Relaxed crystal structures

Y4B (Cmmm), relaxed in r2SCAN:
{"group": "Cmmm", "cell": {"a": 7.637, "b": 10.338, "c": 3.763}, "sites": [["Y", "4g", 0.27, 0, 0], ["Y", "4j", 0, 0.255, 0.5], ["B", "2c", 0.5, 0, 0.5]]}

Y4B (R-3m), relaxed in r2SCAN:
{"group": "R-3m", "cell": {"a": 3.708, "c": 36.396}, "sites": [["Y", "6c", 0, 0, 0.2927], ["Y", "6c", 0, 0, 0.1272], ["B", "3a", 0, 0, 0]]}

Y4B (Cmcm), relaxed in r2SCAN:
{"group": "Cmcm", "cell": {"a": 3.6, "b": 44.588, "c": 3.367}, "sites": [["Y", "4c", 0, 0.0358, 0.25], ["Y", "4c", 0, 0.3993, 0.25], ["Y", "4c", 0, 0.1598, 0.25], ["Y", "4c", 0, 0.2795, 0.25], ["B", "4c", 0, 0.4928, 0.25]]}

Y4B (Pmma), relaxed in r2SCAN:
{"group": "Pmma", "cell": {"a": 5.814, "b": 3.699, "c": 50.926}, "sites": [["Y", "2e", 0.25, 0, 0.0155], ["Y", "2e", 0.75, 0, 0.0504], ["Y", "2e", 0.25, 0, 0.0839], ["Y", "2f", 0.75, 0.5, 0.1096], ["Y", "2f", 0.25, 0.5, 0.1502], ["Y", "2e", 0.75, 0, 0.171], ["Y", "2e", 0.25, 0, 0.2121], ["Y", "2f", 0.75, 0.5, 0.2325], ["Y", "2f", 0.25, 0.5, 0.2741], ["Y", "2e", 0.75, 0, 0.2941], ["Y", "2e", 0.25, 0, 0.3357], ["Y", "2f", 0.75, 0.5, 0.3558], ["Y", "2f", 0.25, 0.5, 0.3975], ["Y", "2e", 0.75, 0, 0.4175], ["Y", "2e", 0.25, 0, 0.4592], ["Y", "2f", 0.75, 0.5, 0.4791], ["B", "4j", 0.5798, 0.5, 0.017], ["B", "4j", 0.0975, 0.5, 0.0467]]}

Y4B (Cmcm), relaxed in r2SCAN:
{"group": "Cmcm", "cell": {"a": 3.71, "b": 152.301, "c": 5.815}, "sites": [["Y", "4c", 0, 0.0055, 0.25], ["Y", "4c", 0, 0.0162, 0.75], ["Y", "4c", 0, 0.0277, 0.25], ["Y", "4c", 0, 0.0389, 0.75], ["Y", "4c", 0, 0.5475, 0.25], ["Y", "4c", 0, 0.5611, 0.75], ["Y", "4c", 0, 0.068, 0.25], ["Y", "4c", 0, 0.0818, 0.75], ["Y", "4c", 0, 0.5885, 0.25], ["Y", "4c", 0, 0.6025, 0.75], ["Y", "4c", 0, 0.1091, 0.25], ["Y", "4c", 0, 0.123, 0.75], ["Y", "4c", 0, 0.6297, 0.25], ["Y", "4c", 0, 0.6437, 0.75], ["Y", "4c", 0, 0.1503, 0.25], ["Y", "4c", 0, 0.1643, 0.75], ["Y", "4c", 0, 0.6709, 0.25], ["Y", "4c", 0, 0.6849, 0.75], ["Y", "4c", 0, 0.1915, 0.25], ["Y", "4c", 0, 0.2055, 0.75], ["Y", "4c", 0, 0.7121, 0.25], ["Y", "4c", 0, 0.7261, 0.75], ["Y", "4c", 0, 0.2327, 0.25], ["Y", "4c", 0, 0.2467, 0.75], ["B", "8f", 0, 0.5054, 0.5816], ["B", "8f", 0, 0.5165, 0.0815], ["B", "8f", 0, 0.5265, 0.5965]]}

Y4B (P-31m), relaxed in r2SCAN:
{"group": "P-31m", "cell": {"a": 6.483, "c": 30.379}, "sites": [["Y", "2e", 0, 0, 0.0628], ["Y", "6k", 0.5115, 0, 0.062], ["Y", "6k", 0.3301, 0, 0.1708], ["Y", "6k", 0.6666, 0, 0.2636], ["Y", "6k", 0.3334, 0, 0.3582], ["Y", "6k", 0.6666, 0, 0.4534], ["B", "2c", "1/3", "2/3", 0], ["B", "6i", 0.1664, 0.8336, 0]]}

Y4B (Cmcm), relaxed in r2SCAN:
{"group": "Cmcm", "cell": {"a": 3.62, "b": 52.185, "c": 5.81}, "sites": [["Y", "4c", 0, 0.0196, 0.25], ["Y", "4c", 0, 0.0499, 0.75], ["Y", "4c", 0, 0.5792, 0.25], ["Y", "4c", 0, 0.6174, 0.75], ["Y", "4c", 0, 0.1392, 0.25], ["Y", "4c", 0, 0.1786, 0.75], ["Y", "4c", 0, 0.6997, 0.25], ["Y", "4c", 0, 0.7396, 0.75], ["B", "8f", 0, 0.5122, 0.601]]}

Y4B (Pmmn), relaxed in r2SCAN:
{"group": "Pmmn", "origin": 2, "cell": {"a": 3.612, "b": 5.818, "c": 52.2}, "sites": [["Y", "2a", 0.25, 0.25, 0.0186], ["Y", "2b", 0.25, 0.75, 0.0471], ["Y", "2a", 0.25, 0.25, 0.0873], ["Y", "2b", 0.25, 0.75, 0.1173], ["Y", "2b", 0.75, 0.25, 0.1473], ["Y", "2a", 0.75, 0.75, 0.185], ["Y", "2a", 0.25, 0.25, 0.2071], ["Y", "2b", 0.25, 0.75, 0.2463], ["Y", "2b", 0.75, 0.25, 0.2677], ["Y", "2a", 0.75, 0.75, 0.3075], ["Y", "2a", 0.25, 0.25, 0.3282], ["Y", "2b", 0.25, 0.75, 0.3682], ["Y", "2b", 0.75, 0.25, 0.3889], ["Y", "2a", 0.75, 0.75, 0.429], ["Y", "2a", 0.25, 0.25, 0.4496], ["Y", "2b", 0.25, 0.75, 0.4897], ["B", "4e", 0.75, 0.1015, 0.0556], ["B", "4e", 0.75, 0.603, 0.0795]]}

Y4B (Cmcm), relaxed in r2SCAN:
{"group": "Cmcm", "cell": {"a": 3.625, "b": 51.603, "c": 5.849}, "sites": [["Y", "4c", 0, 0.0206, 0.25], ["Y", "4c", 0, 0.5407, 0.75], ["Y", "4c", 0, 0.5818, 0.25], ["Y", "4c", 0, 0.1007, 0.75], ["Y", "4c", 0, 0.1441, 0.25], ["Y", "4c", 0, 0.663, 0.75], ["Y", "4c", 0, 0.7026, 0.25], ["Y", "4c", 0, 0.7324, 0.75], ["B", "8f", 0, 0.1958, 0.6064]]}

YB (Cmcm), relaxed in r2SCAN:
{"group": "Cmcm", "cell": {"a": 3.551, "b": 14.256, "c": 5.788}, "sites": [["Y", "4c", 0, 0.0768, 0.25], ["Y", "4c", 0, 0.1782, 0.75], ["B", "8f", 0, 0.5431, 0.6029]]}

Y4B (P2/m), relaxed in r2SCAN:
{"group": "P2/m", "cell": {"a": 6.353, "b": 3.595, "c": 24.322, "beta": 91}, "sites": [["Y", "2m", 0.8782, 0, 0.0676], ["Y", "2m", 0.3809, 0, 0.0661], ["Y", "2n", 0.6405, 0.5, 0.196], ["Y", "2m", 0.1453, 0, 0.2053], ["Y", "2n", 0.3264, 0.5, 0.3201], ["Y", "2m", 0.823, 0, 0.3191], ["Y", "2n", 0.6621, 0.5, 0.4402], ["Y", "2m", 0.1591, 0, 0.4381], ["B", "2n", 0.626, 0.5, 0.0125], ["B", "2n", 0.1255, 0.5, 0.0109]]}

Y4B (P21/m), relaxed in r2SCAN:
{"group": "P2_1/m", "cell": {"a": 6.353, "b": 3.597, "c": 48.581, "beta": 94.21}, "sites": [["Y", "2e", 0.1437, 0.25, 0.0332], ["Y", "2e", 0.6439, 0.25, 0.0337], ["Y", "2e", 0.9309, 0.25, 0.1005], ["Y", "2e", 0.4326, 0.25, 0.1004], ["Y", "2e", 0.7233, 0.75, 0.1653], ["Y", "2e", 0.23, 0.25, 0.17], ["Y", "2e", 0.4353, 0.75, 0.2276], ["Y", "2e", 0.9315, 0.25, 0.227], ["Y", "2e", 0.796, 0.75, 0.2878], ["Y", "2e", 0.2937, 0.25, 0.2871], ["Y", "2e", 0.4996, 0.75, 0.3482], ["Y", "2e", 1.0006, 0.25, 0.3484], ["Y", "2e", 0.8629, 0.75, 0.4089], ["Y", "2e", 0.363, 0.25, 0.4089], ["Y", "2e", 0.5685, 0.75, 0.4696], ["Y", "2e", 0.0685, 0.25, 0.4697], ["B", "2e", 0.6663, 0.75, 0.0732], ["B", "2e", 0.1659, 0.75, 0.0725], ["B", "2e", 0.4093, 0.75, 0.0609], ["B", "2e", 0.9095, 0.75, 0.061]]}

Y4B (P2/m), relaxed in r2SCAN:
{"group": "P2/m", "cell": {"a": 8.695, "b": 3.607, "c": 26.464, "beta": 95.49}, "sites": [["Y", "2m", 0.026, 0, 0.2403], ["Y", "2m", 0.0467, 0, 0.5677], ["Y", "2m", 0.0806, 0, 0.8957], ["Y", "2m", 0.1911, 0, 0.0309], ["Y", "2m", 0.4477, 0, 0.9306], ["Y", "2m", 0.439, 0, 0.2688], ["Y", "2m", 0.4639, 0, 0.5954], ["Y", "2n", 0.1966, 0.5, 0.3507], ["Y", "2n", 0.2192, 0.5, 0.6768], ["Y", "2n", 0.2685, 0.5, 0.1582], ["Y", "2n", 0.2916, 0.5, 0.486], ["Y", "2n", 0.3143, 0.5, 0.8105], ["B", "2n", 0.0465, 0.5, 0.9727], ["B", "2n", 0.238, 0.5, 0.9619], ["B", "2n", 0.4041, 0.5, 0.0009]]}
